Relaxed structures from a DFT study of BHF adsorbed on Rh(211)

They can include metastable forms and reference structures, such as a clean host or a free molecule. Learned potentials proposed many of the starting structures, and made any amorphous part.

A slab (BFHRh72), relaxed in rev-vdW-DF2 with the first 36 atoms held:
75
Lattice="10.4379 0 0 -2.0876 10.227 0 0 0 25" pbc="T T F"
Rh 9.394 0.852 6
Rh 7.307 2.557 6
Rh 5.219 4.261 6
Rh 3.131 5.966 6
Rh 1.044 7.67 6
Rh -1.044 9.375 6
Rh 3.479 0 6.778
Rh 1.392 1.704 6.778
Rh -0.696 3.409 6.778
Rh 7.654 5.114 6.778
Rh 5.567 6.818 6.778
Rh 3.479 8.523 6.778
Rh 5.915 0.852 7.556
Rh 3.827 2.557 7.556
Rh 1.74 4.261 7.556
Rh -0.348 5.966 7.556
Rh 8.002 7.67 7.556
Rh 5.915 9.375 7.556
Rh 0 0 8.334
Rh 8.35 1.704 8.334
Rh 6.263 3.409 8.334
Rh 4.175 5.114 8.334
Rh 2.088 6.818 8.334
Rh 0 8.523 8.334
Rh 2.436 0.852 9.112
Rh 0.348 2.557 9.112
Rh 8.698 4.261 9.112
Rh 6.611 5.966 9.112
Rh 4.523 7.67 9.112
Rh 2.436 9.375 9.112
Rh 6.959 0 9.89
Rh 4.871 1.704 9.89
Rh 2.783 3.409 9.89
Rh 0.696 5.114 9.89
Rh -1.392 6.818 9.89
Rh 6.959 8.523 9.89
Rh 9.383 0.838 10.659
Rh 7.295 2.545 10.656
Rh 5.208 4.247 10.661
Rh 3.121 5.95 10.656
Rh 1.032 7.657 10.657
Rh -1.053 9.364 10.658
Rh 1.377 1.687 11.401
Rh 9.724 3.381 11.399
Rh 7.639 5.096 11.394
Rh 5.549 6.801 11.395
Rh 3.457 8.5 11.4
Rh 1.379 10.208 11.402
Rh 5.91 0.848 12.18
Rh 3.827 2.555 12.204
Rh 1.738 4.25 12.17
Rh -0.349 5.963 12.177
Rh 7.999 7.672 12.18
Rh 5.909 9.379 12.182
Rh 10.433 -0.001 13.041
Rh 8.343 1.704 13.034
Rh 6.263 3.421 13.026
Rh 4.18 5.11 13.029
Rh 2.086 6.809 13.036
Rh 0.001 8.521 13.043
Rh 2.396 0.805 13.746
Rh 0.319 2.552 13.691
Rh 8.691 4.257 13.694
Rh 6.606 5.963 13.698
Rh 4.517 7.656 13.695
Rh 2.432 9.337 13.693
Rh 0.665 5.07 14.414
Rh 9.011 6.776 14.415
Rh 6.922 8.48 14.416
Rh 4.836 10.177 14.445
Rh 4.876 1.658 14.483
Rh 2.731 3.4 14.47
H 6.058 1.001 15.593
B 3.094 1.624 15.562
F 2.785 1.324 16.808

A slab (BFHRh72), relaxed in rev-vdW-DF2 with the first 36 atoms held:
75
Lattice="10.4379 0 0 -2.0876 10.227 0 0 0 25" pbc="T T F"
Rh 9.394 0.852 6
Rh 7.307 2.557 6
Rh 5.219 4.261 6
Rh 3.131 5.966 6
Rh 1.044 7.67 6
Rh -1.044 9.375 6
Rh 3.479 0 6.778
Rh 1.392 1.704 6.778
Rh -0.696 3.409 6.778
Rh 7.654 5.114 6.778
Rh 5.567 6.818 6.778
Rh 3.479 8.523 6.778
Rh 5.915 0.852 7.556
Rh 3.827 2.557 7.556
Rh 1.74 4.261 7.556
Rh -0.348 5.966 7.556
Rh 8.002 7.67 7.556
Rh 5.915 9.375 7.556
Rh 0 0 8.334
Rh 8.35 1.704 8.334
Rh 6.263 3.409 8.334
Rh 4.175 5.114 8.334
Rh 2.088 6.818 8.334
Rh 0 8.523 8.334
Rh 2.436 0.852 9.112
Rh 0.348 2.557 9.112
Rh 8.698 4.261 9.112
Rh 6.611 5.966 9.112
Rh 4.523 7.67 9.112
Rh 2.436 9.375 9.112
Rh 6.959 0 9.89
Rh 4.871 1.704 9.89
Rh 2.783 3.409 9.89
Rh 0.696 5.114 9.89
Rh -1.392 6.818 9.89
Rh 6.959 8.523 9.89
Rh 9.384 0.84 10.654
Rh 7.295 2.543 10.659
Rh 5.209 4.249 10.654
Rh 3.119 5.952 10.657
Rh 1.032 7.656 10.658
Rh -1.055 9.36 10.657
Rh 1.373 1.679 11.396
Rh 9.723 3.384 11.394
Rh 7.633 5.09 11.394
Rh 5.545 6.795 11.396
Rh 3.462 8.498 11.397
Rh 1.371 10.205 11.397
Rh 5.915 0.852 12.183
Rh 3.825 2.565 12.169
Rh 1.737 4.255 12.18
Rh -0.352 5.961 12.177
Rh 7.997 7.666 12.18
Rh 5.923 9.374 12.169
Rh 8.35 1.698 13.034
Rh 6.257 3.407 13.035
Rh 4.171 5.107 13.039
Rh 2.084 6.814 13.042
Rh -0.003 8.518 13.042
Rh 8.345 10.222 13.039
Rh 2.419 0.837 13.7
Rh 0.341 2.545 13.694
Rh 8.687 4.247 13.692
Rh 6.6 5.956 13.694
Rh 4.512 7.652 13.7
Rh 2.42 9.356 13.688
Rh 4.856 1.638 14.449
Rh 2.751 3.362 14.415
Rh 0.656 5.069 14.414
Rh 9.011 6.77 14.414
Rh 6.919 8.482 14.415
Rh 4.809 10.199 14.449
B 6.354 1.39 15.998
H 7.121 2.331 16.1
F 5.885 0.816 17.122

A slab (BFHRh72), relaxed in rev-vdW-DF2 with the first 36 atoms held:
75
Lattice="10.4379 0 0 -2.0876 10.227 0 0 0 25" pbc="T T F"
Rh 9.394 0.852 6
Rh 7.307 2.557 6
Rh 5.219 4.261 6
Rh 3.131 5.966 6
Rh 1.044 7.67 6
Rh -1.044 9.375 6
Rh 3.479 0 6.778
Rh 1.392 1.704 6.778
Rh -0.696 3.409 6.778
Rh 7.654 5.114 6.778
Rh 5.567 6.818 6.778
Rh 3.479 8.523 6.778
Rh 5.915 0.852 7.556
Rh 3.827 2.557 7.556
Rh 1.74 4.261 7.556
Rh -0.348 5.966 7.556
Rh 8.002 7.67 7.556
Rh 5.915 9.375 7.556
Rh 0 0 8.334
Rh 8.35 1.704 8.334
Rh 6.263 3.409 8.334
Rh 4.175 5.114 8.334
Rh 2.088 6.818 8.334
Rh 0 8.523 8.334
Rh 2.436 0.852 9.112
Rh 0.348 2.557 9.112
Rh 8.698 4.261 9.112
Rh 6.611 5.966 9.112
Rh 4.523 7.67 9.112
Rh 2.436 9.375 9.112
Rh 6.959 0 9.89
Rh 4.871 1.704 9.89
Rh 2.783 3.409 9.89
Rh 0.696 5.114 9.89
Rh -1.392 6.818 9.89
Rh 6.959 8.523 9.89
Rh 9.38 0.84 10.644
Rh 1.034 7.655 10.643
Rh 7.294 2.541 10.655
Rh 5.205 4.242 10.655
Rh 3.119 5.952 10.656
Rh -1.055 9.361 10.655
Rh 1.366 1.677 11.401
Rh 9.724 3.385 11.396
Rh 7.635 5.087 11.401
Rh 5.546 6.792 11.4
Rh 3.46 8.498 11.395
Rh 1.366 10.197 11.402
Rh 5.916 0.846 12.179
Rh 3.821 2.554 12.177
Rh 1.735 4.265 12.178
Rh -0.349 5.97 12.187
Rh 7.999 7.659 12.166
Rh 5.921 9.37 12.181
Rh 8.355 1.69 13.032
Rh 6.264 3.408 13.039
Rh 4.172 5.111 13.035
Rh 2.076 6.823 13.029
Rh 0.01 0 13.089
Rh 0.004 8.54 13.094
Rh 2.453 0.881 13.704
Rh 0.336 2.559 13.7
Rh 8.681 4.223 13.692
Rh 6.598 5.95 13.696
Rh 4.496 7.65 13.689
Rh 2.446 9.369 13.699
Rh 4.853 1.674 14.415
Rh 2.753 3.388 14.415
Rh 0.648 5.074 14.438
Rh 6.94 8.477 14.423
Rh 4.843 10.172 14.415
Rh 9.01 6.795 14.451
B -1.352 9.004 14.772
H -0.109 6.269 15.489
F -0.991 9.478 15.973
